Relaxed crystal structures

BaRh2GeAs (I4mm), relaxed in r2SCAN:
{"group": "I4mm", "cell": {"a": 4.093, "c": 12.916}, "sites": [["Ba", "2a", 0, 0, 0], ["Rh", "4b", 0, 0.5, 0.2463], ["Ge", "2a", 0, 0, 0.3491], ["As", "2a", 0, 0, 0.6451]]}

KBaRu4Ge4 (F222), relaxed in r2SCAN:
{"group": "F222", "cell": {"a": 6.552, "b": 10.475, "c": 12.44}, "sites": [["Ba", "4a", 0, 0, 0], ["K", "4c", 0.25, 0.25, 0.25], ["Ru", "8g", 0, 0, 0.3759], ["Ru", "8h", 0.25, 0.25, 0.8736], ["Ge", "8f", 0, 0.3213, 0], ["Ge", "8i", 0.25, 0.9296, 0.25]]}

Li2BaGe2 (I4/mmm), relaxed in r2SCAN:
{"group": "I4/mmm", "cell": {"a": 4.711, "c": 10.466}, "sites": [["Ba", "2a", 0, 0, 0], ["Li", "4d", 0, 0.5, 0.25], ["Ge", "4e", 0, 0, 0.3858]]}

BaRh5Ge3 (Cmcm), relaxed in r2SCAN:
{"group": "Cmcm", "cell": {"a": 4.014, "b": 12.869, "c": 12.44}, "sites": [["Ba", "4c", 0, 0.8278, 0.25], ["Rh", "8f", 0, 0.5506, 0.1424], ["Rh", "8f", 0, 0.1959, 0.0654], ["Rh", "4a", 0, 0, 0], ["Ge", "4c", 0, 0.102, 0.25], ["Ge", "8f", 0, 0.6198, 0.539]]}

BaRh5Ge2Sb (Cmcm), relaxed in r2SCAN:
{"group": "Cmcm", "cell": {"a": 4.109, "b": 12.955, "c": 12.686}, "sites": [["Ba", "4c", 0, 0.8304, 0.25], ["Rh", "8f", 0, 0.5474, 0.1363], ["Rh", "8f", 0, 0.1961, 0.0615], ["Rh", "4a", 0, 0, 0], ["Sb", "4c", 0, 0.1015, 0.25], ["Ge", "8f", 0, 0.6204, 0.5377]]}

BaRh5SnGe2 (Cmcm), relaxed in r2SCAN:
{"group": "Cmcm", "cell": {"a": 4.176, "b": 13.032, "c": 12.455}, "sites": [["Ba", "4c", 0, 0.8246, 0.25], ["Rh", "8f", 0, 0.5431, 0.1356], ["Rh", "8f", 0, 0.1949, 0.0584], ["Rh", "4a", 0, 0, 0], ["Sn", "4c", 0, 0.0982, 0.25], ["Ge", "8f", 0, 0.6224, 0.5383]]}

BaRh4Ge2Sb (P4/mmm), relaxed in r2SCAN:
{"group": "P4/mmm", "cell": {"a": 4.206, "c": 8.923}, "sites": [["Ba", "1a", 0, 0, 0], ["Ge", "2h", 0.5, 0.5, 0.1899], ["Rh", "4i", 0, 0.5, 0.3249], ["Sb", "1b", 0, 0, 0.5]]}

Li2BaRh4Ge2 (P4/mmm), relaxed in r2SCAN:
{"group": "P4/mmm", "cell": {"a": 4.275, "c": 8.393}, "sites": [["Ba", "1a", 0, 0, 0], ["Ge", "2h", 0.5, 0.5, 0.1934], ["Rh", "4i", 0, 0.5, 0.3248], ["Li", "1b", 0, 0, 0.5], ["Li", "1d", 0.5, 0.5, 0.5]]}

BaTi2Rh4Ge2 (P4/mmm), relaxed in r2SCAN:
{"group": "P4/mmm", "cell": {"a": 4.274, "c": 8.887}, "sites": [["Ba", "1a", 0, 0, 0], ["Ge", "2h", 0.5, 0.5, 0.1723], ["Rh", "4i", 0, 0.5, 0.3303], ["Ti", "1b", 0, 0, 0.5], ["Ti", "1d", 0.5, 0.5, 0.5]]}

BaMg2Rh4Ge2 (P4/mmm), relaxed in r2SCAN:
{"group": "P4/mmm", "cell": {"a": 4.317, "c": 8.8}, "sites": [["Ba", "1a", 0, 0, 0], ["Ge", "2h", 0.5, 0.5, 0.1848], ["Rh", "4i", 0, 0.5, 0.3109], ["Mg", "1b", 0, 0, 0.5], ["Mg", "1d", 0.5, 0.5, 0.5]]}
